Relaxed structures from a DFT study of one Zn atom on free-standing monolayer h-BN with a four-atom hole (one N and its three neighbours) whose 6 rim atoms are replaced by O

They can include metastable forms and reference structures, such as a clean host or a free molecule. Learned potentials proposed many of the starting structures, and made any amorphous part.

A slab (B33N29O6Zn), relaxed in r2SCAN+rVV10:
69
Lattice="14.9964 0 0 -7.4982 12.9873 0 0 0 14" pbc="T T F"
N 7.497 0.002 5.904
B 3.712 0.669 5.891
B 6.242 0.72 5.901
B 8.752 0.72 5.901
B 11.282 0.669 5.891
N 3.683 2.127 5.893
N 11.311 2.127 5.893
N 6.232 2.162 5.899
N 8.762 2.162 5.899
O -1.202 2.257 5.88
O 1.199 2.257 5.88
B -0.001 2.928 5.887
B 2.435 2.881 5.892
B 4.959 2.864 5.898
B 7.497 2.883 5.9
B 10.035 2.864 5.898
B 12.559 2.881 5.892
N -2.493 4.328 5.899
N 2.49 4.328 5.9
N 4.988 4.317 5.9
N 7.497 4.329 5.9
N 10.006 4.317 5.9
N -0.001 4.362 5.899
B 3.744 5.047 5.903
B 11.25 5.047 5.902
B -1.253 5.066 5.903
B 1.25 5.066 5.903
B 6.245 5.052 5.901
B 8.749 5.052 5.901
N -1.252 6.502 5.908
N 1.25 6.502 5.909
N 3.75 6.492 5.905
N 6.253 6.508 5.901
N 8.741 6.508 5.9
N 11.244 6.492 5.905
B -2.502 7.214 5.908
B -0.001 7.219 5.91
B 2.499 7.214 5.908
B 4.999 7.22 5.903
B 9.995 7.22 5.902
B 7.497 7.259 5.899
N -4.997 8.666 5.899
N -2.494 8.653 5.908
N -0.001 8.658 5.911
N 2.492 8.653 5.909
N 4.994 8.666 5.9
N 7.497 8.733 5.894
B -3.738 9.37 5.903
B -1.248 9.378 5.91
B 1.245 9.378 5.91
B 3.735 9.37 5.903
B 6.22 9.437 5.892
B 8.774 9.437 5.892
O -6.145 10.819 5.881
N -3.722 10.806 5.898
N -1.243 10.82 5.907
N 1.241 10.82 5.908
N 3.72 10.806 5.898
O 6.143 10.819 5.881
B -4.964 11.523 5.887
B -2.486 11.538 5.902
B -0.001 11.546 5.907
B 2.484 11.538 5.902
B 4.961 11.523 5.887
O -4.945 12.898 5.88
O 4.942 12.898 5.88
N -2.506 12.981 5.898
N 2.503 12.981 5.898
Zn -0.002 0 8.12

A slab (B33N29O6Zn), relaxed in r2SCAN+rVV10:
69
Lattice="14.9964 0 0 -7.4982 12.9873 0 0 0 14" pbc="T T F"
Zn 0 0.011 5.864
N 7.495 0.003 8.127
B 3.71 0.67 8.105
B 6.24 0.722 8.119
B 8.75 0.721 8.123
B 11.28 0.67 8.116
N 3.681 2.128 8.107
N 11.309 2.128 8.12
N 6.23 2.163 8.114
N 8.76 2.163 8.12
O -1.204 2.258 8.13
O 1.197 2.258 8.123
B -0.003 2.929 8.126
B 2.433 2.882 8.113
B 4.957 2.865 8.108
B 7.495 2.884 8.114
B 10.033 2.865 8.118
B 12.557 2.882 8.124
N -2.494 4.33 8.127
N 2.488 4.329 8.115
N 4.986 4.318 8.104
N 7.495 4.33 8.107
N 10.004 4.319 8.115
N -0.003 4.363 8.129
B 3.742 5.048 8.107
B 11.248 5.048 8.12
B -1.255 5.067 8.13
B 1.249 5.067 8.124
B 6.243 5.053 8.101
B 8.747 5.053 8.107
N -1.254 6.503 8.135
N 1.248 6.503 8.128
N 3.748 6.494 8.107
N 6.251 6.509 8.094
N 8.739 6.509 8.099
N 11.242 6.494 8.118
B -2.504 7.216 8.127
B -0.003 7.22 8.134
B 2.498 7.216 8.118
B 4.997 7.222 8.097
B 9.993 7.222 8.105
B 7.495 7.26 8.091
N -4.999 8.667 8.099
N -2.496 8.654 8.125
N -0.003 8.659 8.136
N 2.49 8.654 8.12
N 4.992 8.667 8.095
N 7.495 8.734 8.085
B -3.74 9.371 8.11
B -1.249 9.379 8.131
B 1.243 9.379 8.129
B 3.734 9.371 8.107
B 6.218 9.438 8.089
B 8.772 9.438 8.089
O -6.147 10.821 8.089
N -3.724 10.808 8.107
N -1.245 10.821 8.13
N 1.239 10.821 8.131
N 3.718 10.808 8.109
O 6.141 10.821 8.095
B -4.965 11.524 8.097
B -2.488 11.539 8.117
B -0.003 11.547 8.13
B 2.482 11.539 8.12
B 4.96 11.524 8.103
O -4.947 12.9 8.099
O 4.94 12.9 8.111
N -2.507 12.982 8.114
N 2.501 12.982 8.122
